Relaxed structures from a DFT study of interstitial H at the coincidence interface of tetragonal MoSi2(110) with two sheets of graphene

They can include metastable forms and reference structures, such as a clean host or a free molecule. Learned potentials proposed many of the starting structures, and made any amorphous part.

A periodic cell (HMo27Si54), relaxed in r2SCAN+rVV10:
82
Lattice="9.5909 0 0 0 9.5909 0 4.7955 4.7955 11.7096" pbc="T T T"
Mo 2.995 3.147 0.09
Mo 6.191 3.148 0.089
Mo 9.388 3.147 0.09
Mo 2.995 6.343 0.09
Mo 6.191 6.343 0.089
Mo 9.388 6.343 0.09
Mo 2.995 9.541 0.093
Mo 6.191 9.541 0.092
Mo 9.387 9.541 0.093
Si 1.396 1.55 1.373
Si 4.595 1.552 1.373
Si 7.787 1.552 1.373
Si 1.396 4.745 1.375
Si 4.592 4.745 1.373
Si 7.79 4.745 1.373
Si 1.396 7.94 1.373
Si 4.595 7.939 1.373
Si 7.787 7.939 1.373
Si 2.998 3.151 2.704
Si 6.191 3.155 2.702
Si 9.385 3.151 2.704
Si 2.998 6.339 2.704
Si 6.191 6.335 2.702
Si 9.385 6.339 2.704
Si 3.009 9.541 2.689
Si 6.191 9.541 2.703
Si 9.373 9.541 2.689
Mo 4.593 4.745 3.993
Mo 7.789 4.745 3.993
Mo 10.987 4.745 3.995
Mo 4.594 7.94 3.994
Mo 7.788 7.94 3.994
Mo 10.987 7.938 3.992
Mo 4.594 11.142 3.994
Mo 7.788 11.142 3.994
Mo 10.987 11.144 3.992
H 10.987 9.541 4.895
Si 2.996 3.153 5.281
Si 6.191 3.154 5.278
Si 9.386 3.153 5.281
Si 2.996 6.338 5.281
Si 6.191 6.337 5.278
Si 9.386 6.338 5.281
Si 3.139 9.541 5.318
Si 6.191 9.541 5.284
Si 9.244 9.541 5.318
Si 4.593 4.745 6.613
Si 7.789 4.745 6.613
Si 10.987 4.745 6.613
Si 4.607 7.916 6.625
Si 7.776 7.916 6.625
Si 10.987 7.916 6.629
Si 4.607 11.165 6.625
Si 7.776 11.165 6.625
Si 10.987 11.165 6.629
Mo 6.191 6.34 7.901
Mo 9.387 6.342 7.899
Mo 12.586 6.342 7.899
Mo 6.191 9.541 7.898
Mo 9.385 9.541 7.888
Mo 12.588 9.541 7.887
Mo 6.191 12.741 7.901
Mo 9.387 12.74 7.899
Mo 12.586 12.74 7.899
Si 4.592 4.745 9.19
Si 7.79 4.745 9.19
Si 10.987 4.745 9.188
Si 4.592 7.944 9.188
Si 7.79 7.944 9.188
Si 10.987 7.944 9.186
Si 4.592 11.138 9.188
Si 7.79 11.138 9.188
Si 10.987 11.138 9.186
Si 6.191 6.344 10.515
Si 9.389 6.344 10.514
Si 12.585 6.344 10.514
Si 6.191 9.541 10.514
Si 9.388 9.541 10.512
Si 12.586 9.541 10.512
Si 6.191 12.738 10.515
Si 9.389 12.738 10.514
Si 12.585 12.738 10.514

A periodic cell (HMo27Si54), relaxed in r2SCAN+rVV10:
82
Lattice="9.5909 0 0 0 9.5909 0 4.7955 4.7955 11.7096" pbc="T T T"
Si 1.602 1.596 1.263
Si 4.801 1.596 1.262
Si 7.995 1.596 1.261
Si 1.602 4.794 1.263
Si 4.801 4.794 1.262
Si 7.995 4.794 1.261
Si 1.602 7.991 1.262
Si 4.8 7.99 1.259
Si 7.995 7.991 1.259
Si 3.201 3.195 2.588
Si 6.398 3.195 2.588
Si 9.595 3.195 2.588
Si 3.201 6.392 2.587
Si 6.398 6.391 2.585
Si 9.595 6.392 2.587
Si 3.201 9.589 2.587
Si 6.398 9.59 2.585
Si 9.595 9.589 2.587
Mo 1.602 1.596 3.876
Mo 4.8 1.596 3.873
Mo 7.996 1.596 3.873
Mo 1.602 4.794 3.876
Mo 4.8 4.794 3.873
Mo 7.996 4.794 3.873
Mo 1.602 7.99 3.875
Mo 4.8 7.99 3.872
Mo 7.995 7.99 3.871
Si 3.203 3.195 5.155
Si 6.398 3.195 5.158
Si 9.593 3.195 5.155
Si 3.204 6.394 5.156
Si 6.398 6.391 5.156
Si 9.591 6.394 5.156
Si 3.204 9.587 5.156
Si 6.398 9.59 5.156
Si 9.591 9.587 5.156
Si 4.804 4.797 6.487
Si 7.992 4.797 6.487
Si 11.193 4.808 6.472
Si 4.808 7.99 6.484
Si 7.988 7.99 6.484
Si 11.193 7.99 6.485
Si 4.804 11.184 6.487
Si 7.992 11.184 6.486
Si 11.193 11.172 6.472
Mo 3.205 3.195 7.775
Mo 6.398 3.195 7.778
Mo 9.59 3.195 7.775
Mo 3.203 6.393 7.777
Mo 6.398 6.392 7.775
Mo 9.592 6.393 7.777
Mo 3.203 9.588 7.777
Mo 6.398 9.588 7.775
Mo 9.592 9.588 7.777
H 11.193 12.786 8.678
Si 4.805 4.796 9.064
Si 7.99 4.796 9.064
Si 11.193 4.938 9.101
Si 4.806 7.991 9.061
Si 7.989 7.991 9.061
Si 11.193 7.991 9.067
Si 11.193 11.043 9.101
Si 4.805 11.186 9.064
Si 7.99 11.186 9.064
Si 6.398 6.392 10.396
Si 9.569 6.406 10.408
Si 12.818 6.406 10.408
Si 6.398 9.589 10.396
Si 9.569 9.575 10.408
Si 12.818 9.575 10.408
Si 6.398 12.786 10.396
Si 9.569 12.786 10.411
Si 12.818 12.786 10.412
Mo 4.801 4.794 11.682
Mo 7.994 4.794 11.682
Mo 11.193 4.796 11.67
Mo 4.803 7.99 11.683
Mo 7.993 7.99 11.683
Mo 11.193 7.99 11.681
Mo 4.801 11.186 11.682
Mo 7.994 11.186 11.682
Mo 11.193 11.184 11.67

A periodic cell (HMo27Si54), relaxed in r2SCAN+rVV10:
82
Lattice="9.5909 0 0 0 9.5909 0 4.7955 4.7955 11.7096" pbc="T T T"
Mo 0.001 0.003 0.001
Mo 3.206 0.003 0.001
Mo 6.399 0.003 0.004
Mo 0.003 3.201 0.003
Mo 3.204 3.201 0.003
Mo 6.399 3.201 0.001
Mo 0.003 6.396 0.003
Mo 3.204 6.396 0.003
Mo 6.399 6.396 0.001
H 1.603 9.594 0.904
Si 4.806 1.604 1.29
Si 7.991 1.604 1.29
Si 1.603 1.746 1.327
Si 1.603 4.799 1.293
Si 4.807 4.799 1.287
Si 7.99 4.799 1.287
Si 1.603 7.851 1.327
Si 4.806 7.994 1.29
Si 7.991 7.994 1.29
Si 3.228 3.214 2.634
Si 6.399 3.2 2.622
Si 9.57 3.214 2.634
Si 3.228 6.383 2.634
Si 6.399 6.397 2.622
Si 9.57 6.383 2.634
Si 3.228 9.594 2.637
Si 6.399 9.594 2.622
Si 9.57 9.594 2.637
Mo 1.603 1.604 3.896
Mo 4.803 1.602 3.908
Mo 7.995 1.602 3.908
Mo 1.603 4.798 3.906
Mo 4.804 4.798 3.909
Mo 7.994 4.798 3.909
Mo 1.603 7.992 3.896
Mo 4.803 7.994 3.908
Mo 7.995 7.994 3.908
Si 3.2 3.2 5.197
Si 6.399 3.199 5.199
Si 9.597 3.199 5.197
Si 3.2 6.398 5.197
Si 6.399 6.398 5.199
Si 9.597 6.397 5.197
Si 3.2 9.594 5.194
Si 6.399 9.594 5.197
Si 9.597 9.594 5.194
Si 4.8 4.798 6.524
Si 7.998 4.798 6.524
Si 11.194 4.798 6.523
Si 4.801 7.996 6.523
Si 7.997 7.995 6.523
Si 11.194 7.995 6.521
Si 4.801 11.192 6.523
Si 7.997 11.192 6.523
Si 11.194 11.193 6.521
Mo 3.202 3.199 7.809
Mo 6.399 3.199 7.811
Mo 9.596 3.2 7.809
Mo 3.202 6.397 7.809
Mo 6.399 6.398 7.811
Mo 9.596 6.397 7.809
Mo 3.201 9.594 7.807
Mo 6.399 9.594 7.811
Mo 9.597 9.594 7.807
Si 4.798 4.799 9.091
Si 7.999 4.799 9.091
Si 11.194 4.799 9.093
Si 4.797 7.998 9.092
Si 8.001 7.998 9.092
Si 11.194 7.995 9.092
Si 4.796 11.19 9.092
Si 8.001 11.19 9.092
Si 11.194 11.193 9.092
Si 6.399 6.412 10.408
Si 9.6 6.4 10.422
Si 12.788 6.4 10.422
Si 6.399 9.594 10.421
Si 9.604 9.594 10.42
Si 12.785 9.594 10.42
Si 6.399 12.776 10.408
Si 9.6 12.788 10.422
Si 12.788 12.787 10.422

A periodic cell (HMo27Si54), relaxed in r2SCAN+rVV10:
82
Lattice="9.5909 0 0 0 9.5909 0 4.7955 4.7955 11.7096" pbc="T T T"
Mo 3.202 0.003 0.002
Mo 6.392 0.003 0.002
Mo 3.2 3.199 0
Mo 6.393 3.199 0
Mo 3.2 6.398 0
Mo 6.393 6.398 0
Si 1.598 1.602 1.289
Si 4.797 1.602 1.291
Si 7.995 1.602 1.289
Si 1.598 4.798 1.287
Si 4.797 4.798 1.289
Si 7.995 4.798 1.287
Si 1.598 7.995 1.289
Si 4.797 7.995 1.291
Si 7.995 7.995 1.289
Si 3.198 3.2 2.615
Si 6.395 3.2 2.615
Si 9.592 3.199 2.613
Si 3.198 6.396 2.615
Si 6.395 6.396 2.615
Si 9.592 6.397 2.613
Si 3.198 9.594 2.616
Si 6.396 9.594 2.616
Si 9.592 9.594 2.615
Mo 1.599 1.602 3.901
Mo 4.797 1.602 3.904
Mo 7.994 1.602 3.901
Mo 1.599 4.798 3.899
Mo 4.797 4.798 3.903
Mo 7.994 4.798 3.899
Mo 1.599 7.995 3.901
Mo 4.797 7.994 3.904
Mo 7.994 7.995 3.901
Si 3.194 3.202 5.184
Si 6.399 3.202 5.184
Si 9.592 3.199 5.184
Si 3.194 6.394 5.184
Si 6.399 6.394 5.184
Si 9.592 6.397 5.184
Si 3.196 9.594 5.183
Si 6.397 9.594 5.183
Si 9.592 9.594 5.186
Si 4.797 4.798 6.513
Si 8.002 4.798 6.512
Si 11.182 4.798 6.512
Si 4.797 7.98 6.5
Si 7.998 7.992 6.514
Si 11.186 7.992 6.514
Si 4.797 11.207 6.5
Si 7.998 11.196 6.514
Si 11.186 11.196 6.514
Mo 3.196 3.201 7.805
Mo 6.397 3.201 7.805
Mo 9.592 3.2 7.803
Mo 3.196 6.395 7.805
Mo 6.397 6.395 7.804
Mo 9.592 6.396 7.803
Mo 6.4 9.594 7.802
Mo 9.592 9.594 7.805
Mo 12.785 9.594 7.803
H 4.797 9.594 8.706
Si 4.797 4.798 9.095
Si 8.001 4.798 9.088
Si 11.184 4.798 9.088
Si 4.796 7.85 9.129
Si 8 7.993 9.092
Si 11.185 7.993 9.092
Si 8 11.194 9.092
Si 11.185 11.194 9.092
Si 4.797 11.337 9.129
Si 6.421 6.383 10.435
Si 9.592 6.396 10.424
Si 12.763 6.383 10.435
Si 6.421 9.594 10.439
Si 9.592 9.594 10.424
Si 12.763 9.594 10.439
Si 6.421 12.805 10.435
Si 9.592 12.791 10.424
Si 12.763 12.805 10.435
Mo 4.797 4.798 11.708
Mo 4.797 7.992 11.698
Mo 4.797 11.195 11.698

A periodic cell (C52HMo24Si48), relaxed in r2SCAN+rVV10 with the first 38 atoms held:
125
Lattice="9.0194 0 0 4.4882 7.8234 0 0.1431 -0.2157 21.3268" pbc="T T T"
C 0.229 -0.022 15.705
C 7.858 0.377 15.692
C 2.656 0.578 15.69
C 1.267 0.98 15.689
C 5.082 1.182 15.696
C 3.694 1.58 15.695
C 7.508 1.781 15.691
C 6.119 2.185 15.692
C 9.935 2.381 15.688
C 8.547 2.784 15.687
C 3.344 2.985 15.715
C 10.973 3.387 15.701
C 5.771 3.59 15.687
C 4.384 3.991 15.701
C 8.198 4.189 15.678
C 6.811 4.592 15.677
C 10.623 4.79 15.678
C 9.237 5.19 15.684
C 4.03 5.392 15.701
C 11.661 5.792 15.689
C 6.461 5.994 15.694
C 5.07 6.396 15.718
C 8.884 6.595 15.711
C 7.495 6.999 15.694
C 11.312 7.197 15.695
C 9.923 7.601 15.713
Si 2.821 0.325 19.046
Si 11.767 5.507 19.044
Si 7.336 0.313 19.058
Si 5.017 1.593 19.059
Si 9.534 1.587 19.059
Mo 2.789 2.919 19.106
Mo 7.305 2.905 19.115
Si 5.071 4.234 19.056
Si 9.578 4.234 19.067
Si 7.263 5.503 19.064
Mo 5.035 6.819 19.105
Mo 9.533 6.828 19.109
Si 2.661 0.524 2.224
Si 7.172 0.524 2.225
Si 4.9 1.821 2.224
Si 9.409 1.819 2.225
Mo 2.648 3.129 2.222
Mo 7.158 3.127 2.222
Si 4.907 4.436 2.226
Si 9.415 4.436 2.225
Si 7.143 5.732 2.228
Si 11.654 5.732 2.224
Mo 4.892 7.039 2.223
Mo 9.401 7.04 2.223
Mo 3.784 1.172 4.476
Mo 8.291 1.174 4.475
Si 1.529 2.479 4.477
Si 6.044 2.483 4.483
Si 3.769 3.778 4.475
Si 8.274 3.775 4.482
Mo 6.027 5.083 4.48
Mo 10.533 5.084 4.477
Si 3.774 6.394 4.482
Si 8.284 6.391 4.483
Si 6.011 7.687 4.481
Si 10.523 7.687 4.48
Si 4.892 1.815 6.743
Mo 2.651 3.13 6.704
Mo 7.161 3.135 6.735
Mo 4.899 7.031 6.714
Mo 9.408 7.04 6.723
Si 2.669 0.526 6.753
Si 7.185 0.536 6.76
Si 9.405 1.812 6.76
Si 4.914 4.443 6.759
Si 9.433 4.44 6.75
Si 7.139 5.726 6.769
Si 11.647 5.727 6.757
Mo 3.784 1.167 8.897
Mo 8.301 1.209 8.921
Mo 6.01 5.086 8.93
Mo 10.537 5.079 8.918
Si 1.589 2.499 8.963
Si 5.987 2.505 8.959
Si 3.74 3.762 8.975
Si 8.248 3.819 9.004
Si 8.307 6.426 9
Si 12.798 6.444 8.981
Si 5.983 7.687 8.989
Si 10.502 7.68 8.993
H 8.14 2.53 10.155
C 3.91 0.032 12.402
C 2.522 0.435 12.407
C 6.338 0.632 12.426
C 4.949 1.034 12.413
C 8.765 1.234 12.43
C 7.375 1.635 12.439
C 2.172 1.84 12.415
C 9.804 2.239 12.42
C 4.599 2.439 12.415
C 3.212 2.842 12.413
C 7.025 3.039 12.435
C 5.639 3.44 12.409
C 9.451 3.641 12.403
C 8.063 4.042 12.414
C 2.862 4.245 12.396
C 10.491 4.646 12.378
C 5.286 4.846 12.383
C 3.898 5.249 12.4
C 7.714 5.448 12.394
C 6.325 5.851 12.383
C 10.139 6.051 12.389
C 8.749 6.451 12.399
C 12.566 6.652 12.412
C 11.177 7.054 12.412
C 5.972 7.256 12.407
C 4.585 7.655 12.425
Mo 3.921 0.959 21.309
Mo 8.433 0.954 21.31
Si 1.68 2.27 21.272
Si 6.19 2.268 21.274
Si 3.901 3.556 21.272
Si 8.41 3.555 21.276
Mo 6.167 4.868 21.312
Mo 10.677 4.868 21.31
Si 3.924 6.18 21.271
Si 8.432 6.182 21.275
Si 6.145 7.466 21.271
Si 10.653 7.466 21.273

A periodic cell (C52HMo24Si48), relaxed in r2SCAN+rVV10 with the first 38 atoms held:
125
Lattice="9.0194 0 0 4.4882 7.8234 0 0.1431 -0.2157 21.3268" pbc="T T T"
C 0.229 -0.022 15.705
C 7.858 0.377 15.692
C 2.656 0.578 15.69
C 1.267 0.98 15.689
C 5.082 1.182 15.696
C 3.694 1.58 15.695
C 7.508 1.781 15.691
C 6.119 2.185 15.692
C 9.935 2.381 15.688
C 8.547 2.784 15.687
C 3.344 2.985 15.715
C 10.973 3.387 15.701
C 5.771 3.59 15.687
C 4.384 3.991 15.701
C 8.198 4.189 15.678
C 6.811 4.592 15.677
C 10.623 4.79 15.678
C 9.237 5.19 15.684
C 4.03 5.392 15.701
C 11.661 5.792 15.689
C 6.461 5.994 15.694
C 5.07 6.396 15.718
C 8.884 6.595 15.711
C 7.495 6.999 15.694
C 11.312 7.197 15.695
C 9.923 7.601 15.713
Si 2.821 0.325 19.046
Si 11.767 5.507 19.044
Si 7.336 0.313 19.058
Si 5.017 1.593 19.059
Si 9.534 1.587 19.059
Mo 2.789 2.919 19.106
Mo 7.305 2.905 19.115
Si 5.071 4.234 19.056
Si 9.578 4.234 19.067
Si 7.263 5.503 19.064
Mo 5.035 6.819 19.105
Mo 9.533 6.828 19.109
Si 2.659 0.522 2.224
Si 7.171 0.521 2.225
Si 4.898 1.818 2.224
Si 9.407 1.817 2.227
Mo 2.645 3.125 2.223
Mo 7.155 3.125 2.222
Si 4.904 4.433 2.225
Si 9.413 4.433 2.225
Si 7.141 5.729 2.225
Si 11.652 5.729 2.224
Mo 4.89 7.036 2.222
Mo 9.399 7.037 2.222
Mo 3.78 1.169 4.476
Mo 8.288 1.17 4.479
Si 1.526 2.475 4.482
Si 6.041 2.478 4.483
Si 3.765 3.772 4.48
Si 8.271 3.769 4.482
Mo 6.023 5.078 4.476
Mo 10.532 5.077 4.477
Si 3.772 6.386 4.481
Si 8.28 6.387 4.478
Si 6.007 7.683 4.481
Si 10.521 7.683 4.476
Si 4.888 1.807 6.743
Mo 2.649 3.123 6.721
Mo 7.161 3.121 6.735
Mo 4.883 7.047 6.713
Mo 9.403 7.032 6.705
Si 2.663 0.52 6.752
Si 7.179 0.522 6.76
Si 9.4 1.814 6.769
Si 4.916 4.435 6.757
Si 9.425 4.44 6.751
Si 7.129 5.725 6.76
Si 11.643 5.721 6.757
Mo 3.78 1.151 8.896
Mo 8.283 1.168 8.931
Mo 6.041 5.071 8.918
Mo 10.533 5.074 8.92
Si 6.03 2.412 8.96
Si 1.576 2.474 9.001
Si 3.749 3.747 8.988
Si 8.283 3.732 9.006
Si 3.811 6.374 8.979
Si 8.325 6.413 8.961
Si 5.989 7.657 8.989
Si 10.494 7.659 8.979
H 7.079 4.279 10.162
C 0.24 -0.089 12.405
C 4.055 0.113 12.407
C 2.665 0.516 12.406
C 6.481 0.713 12.407
C 5.094 1.116 12.41
C 8.91 1.316 12.383
C 7.518 1.718 12.395
C 2.317 1.921 12.408
C 9.949 2.321 12.396
C 4.744 2.521 12.422
C 3.356 2.923 12.419
C 7.169 3.122 12.43
C 5.782 3.522 12.433
C 9.595 3.724 12.397
C 8.207 4.125 12.425
C 3.006 4.325 12.406
C 10.635 4.727 12.385
C 5.431 4.928 12.421
C 4.042 5.33 12.418
C 7.857 5.53 12.428
C 6.469 5.932 12.422
C 10.283 6.133 12.399
C 8.893 6.532 12.415
C 12.71 6.732 12.411
C 11.321 7.134 12.409
C 6.116 7.335 12.414
Mo 3.92 0.957 21.309
Mo 8.432 0.953 21.311
Si 1.679 2.268 21.273
Si 6.189 2.267 21.274
Si 3.899 3.555 21.273
Si 8.409 3.553 21.276
Mo 6.165 4.866 21.311
Mo 10.676 4.867 21.31
Si 3.922 6.179 21.271
Si 8.431 6.181 21.274
Si 6.143 7.465 21.271
Si 10.652 7.465 21.273

A periodic cell (C52HMo24Si48), relaxed in r2SCAN+rVV10 with the first 38 atoms held:
125
Lattice="9.0194 0 0 4.4882 7.8234 0 0.1431 -0.2157 21.3268" pbc="T T T"
C 0.229 -0.022 15.705
C 7.858 0.377 15.692
C 2.656 0.578 15.69
C 1.267 0.98 15.689
C 5.082 1.182 15.696
C 3.694 1.58 15.695
C 7.508 1.781 15.691
C 6.119 2.185 15.692
C 9.935 2.381 15.688
C 8.547 2.784 15.687
C 3.344 2.985 15.715
C 10.973 3.387 15.701
C 5.771 3.59 15.687
C 4.384 3.991 15.701
C 8.198 4.189 15.678
C 6.811 4.592 15.677
C 10.623 4.79 15.678
C 9.237 5.19 15.684
C 4.03 5.392 15.701
C 11.661 5.792 15.689
C 6.461 5.994 15.694
C 5.07 6.396 15.718
C 8.884 6.595 15.711
C 7.495 6.999 15.694
C 11.312 7.197 15.695
C 9.923 7.601 15.713
Si 2.821 0.325 19.046
Si 11.767 5.507 19.044
Si 7.336 0.313 19.058
Si 5.017 1.593 19.059
Si 9.534 1.587 19.059
Mo 2.789 2.919 19.106
Mo 7.305 2.905 19.115
Si 5.071 4.234 19.056
Si 9.578 4.234 19.067
Si 7.263 5.503 19.064
Mo 5.035 6.819 19.105
Mo 9.533 6.828 19.109
Si 2.66 0.527 2.224
Si 7.171 0.527 2.227
Si 4.899 1.824 2.223
Si 9.407 1.822 2.225
Mo 2.647 3.132 2.222
Mo 7.157 3.131 2.222
Si 4.905 4.439 2.225
Si 9.415 4.439 2.225
Si 7.143 5.735 2.225
Si 11.653 5.736 2.225
Mo 4.891 7.042 2.222
Mo 9.401 7.044 2.223
Mo 3.78 1.175 4.476
Mo 8.29 1.176 4.479
Si 1.526 2.485 4.475
Si 6.04 2.485 4.481
Si 3.768 3.781 4.476
Si 8.275 3.782 4.482
Mo 6.024 5.09 4.476
Mo 10.535 5.091 4.477
Si 3.776 6.4 4.482
Si 8.283 6.395 4.481
Si 6.006 7.691 4.482
Si 10.521 7.693 4.482
Si 2.673 0.537 6.743
Si 4.897 1.825 6.75
Mo 2.646 3.135 6.704
Mo 7.165 3.123 6.713
Si 11.641 5.728 6.75
Mo 9.399 7.044 6.722
Mo 4.885 7.051 6.736
Si 7.179 0.534 6.769
Si 9.401 1.825 6.76
Si 4.916 4.446 6.758
Si 9.424 4.447 6.757
Si 7.129 5.734 6.759
Mo 3.79 1.183 8.895
Mo 8.298 1.196 8.932
Mo 5.991 5.108 8.916
Mo 10.537 5.088 8.919
Si 1.533 -0.059 8.961
Si 1.56 2.51 8.982
Si 6.058 2.516 8.982
Si 3.727 3.752 8.957
Si 8.228 3.807 8.983
Si 8.299 6.416 8.991
Si 12.769 6.449 9
Si 10.48 7.694 9
H 4.94 5.934 10.146
C 3.939 -0.029 12.407
C 2.551 0.374 12.408
C 6.367 0.572 12.398
C 4.978 0.974 12.407
C 8.795 1.175 12.37
C 7.404 1.577 12.387
C 2.202 1.779 12.403
C 9.834 2.18 12.386
C 4.629 2.379 12.425
C 3.242 2.781 12.422
C 7.055 2.981 12.42
C 5.668 3.381 12.439
C 9.481 3.583 12.393
C 8.093 3.983 12.413
C 2.892 4.184 12.415
C 10.52 4.585 12.386
C 5.317 4.783 12.444
C 3.928 5.186 12.437
C 7.742 5.388 12.422
C 6.354 5.788 12.432
C 10.168 5.991 12.392
C 8.778 6.391 12.409
C 12.596 6.59 12.417
C 11.207 6.993 12.402
C 6.002 7.193 12.419
C 4.614 7.592 12.405
Mo 3.92 0.96 21.309
Mo 8.433 0.956 21.311
Si 1.679 2.271 21.273
Si 6.189 2.269 21.274
Si 3.9 3.558 21.272
Si 8.41 3.556 21.276
Mo 6.166 4.869 21.312
Mo 10.677 4.87 21.31
Si 3.923 6.182 21.271
Si 8.432 6.184 21.275
Si 6.144 7.468 21.271
Si 10.652 7.468 21.273

A periodic cell (C52HMo24Si48), relaxed in r2SCAN+rVV10 with the first 38 atoms held:
125
Lattice="9.0194 0 0 4.4882 7.8234 0 0.1431 -0.2157 21.3268" pbc="T T T"
C 0.229 -0.022 15.705
C 7.858 0.377 15.692
C 2.656 0.578 15.69
C 1.267 0.98 15.689
C 5.082 1.182 15.696
C 3.694 1.58 15.695
C 7.508 1.781 15.691
C 6.119 2.185 15.692
C 9.935 2.381 15.688
C 8.547 2.784 15.687
C 3.344 2.985 15.715
C 10.973 3.387 15.701
C 5.771 3.59 15.687
C 4.384 3.991 15.701
C 8.198 4.189 15.678
C 6.811 4.592 15.677
C 10.623 4.79 15.678
C 9.237 5.19 15.684
C 4.03 5.392 15.701
C 11.661 5.792 15.689
C 6.461 5.994 15.694
C 5.07 6.396 15.718
C 8.884 6.595 15.711
C 7.495 6.999 15.694
C 11.312 7.197 15.695
C 9.923 7.601 15.713
Si 2.821 0.325 19.046
Si 11.767 5.507 19.044
Si 7.336 0.313 19.058
Si 5.017 1.593 19.059
Si 9.534 1.587 19.059
Mo 2.789 2.919 19.106
Mo 7.305 2.905 19.115
Si 5.071 4.234 19.056
Si 9.578 4.234 19.067
Si 7.263 5.503 19.064
Mo 5.035 6.819 19.105
Mo 9.533 6.828 19.109
Si 2.663 0.52 2.224
Si 7.176 0.521 2.225
Si 4.902 1.817 2.224
Si 9.412 1.816 2.226
Mo 2.65 3.125 2.223
Mo 7.16 3.124 2.222
Si 4.909 4.432 2.225
Si 9.418 4.432 2.224
Si 7.146 5.728 2.225
Si 11.657 5.729 2.224
Mo 4.895 7.036 2.221
Mo 9.404 7.037 2.221
Mo 3.783 1.167 4.476
Mo 8.297 1.166 4.479
Si 1.533 2.474 4.481
Si 6.042 2.476 4.482
Si 3.772 3.77 4.479
Si 8.28 3.77 4.481
Mo 6.029 5.079 4.474
Mo 10.541 5.079 4.476
Si 3.783 6.388 4.482
Si 8.287 6.385 4.477
Si 6.012 7.681 4.481
Si 10.527 7.685 4.475
Mo 2.657 3.123 6.72
Mo 7.17 3.11 6.713
Si 11.651 5.721 6.743
Mo 4.901 7.037 6.735
Mo 9.41 7.037 6.703
Si 2.682 0.522 6.75
Si 7.187 0.524 6.76
Si 4.897 1.808 6.756
Si 9.411 1.806 6.767
Si 4.922 4.438 6.757
Si 9.427 4.431 6.751
Si 7.144 5.715 6.758
Mo 3.784 1.161 8.917
Mo 8.295 1.161 8.931
Mo 6.042 5.099 8.919
Mo 10.538 5.082 8.895
Si 1.557 2.513 8.996
Si 6.055 2.513 8.981
Si 3.75 3.759 8.99
Si 8.257 3.764 8.985
Si 8.345 6.405 8.954
Si 12.751 6.41 8.966
Si 5.993 7.708 9.006
Si 10.5 7.671 8.977
H 5.905 6.395 10.163
C 3.836 0.27 12.392
C 7.649 0.471 12.388
C 6.261 0.873 12.403
C 1.058 1.073 12.399
C 8.687 1.476 12.381
C 3.483 1.676 12.385
C 2.093 2.077 12.399
C 5.911 2.278 12.41
C 4.523 2.679 12.403
C 8.335 2.882 12.407
C 6.947 3.281 12.423
C 10.761 3.48 12.409
C 9.373 3.883 12.411
C 4.17 4.082 12.42
C 2.781 4.481 12.414
C 6.598 4.684 12.426
C 5.207 5.085 12.432
C 9.024 5.288 12.415
C 7.636 5.689 12.423
C 11.452 5.886 12.41
C 10.063 6.29 12.409
C 4.857 6.489 12.441
C 12.491 6.888 12.412
C 7.285 7.091 12.419
C 5.896 7.492 12.427
C 9.714 7.694 12.406
Mo 3.923 0.957 21.309
Mo 8.435 0.953 21.31
Si 1.682 2.268 21.273
Si 6.191 2.266 21.274
Si 3.902 3.555 21.272
Si 8.412 3.553 21.276
Mo 6.168 4.866 21.311
Mo 10.679 4.867 21.31
Si 3.925 6.179 21.271
Si 8.434 6.181 21.274
Si 6.146 7.465 21.271
Si 10.655 7.465 21.272
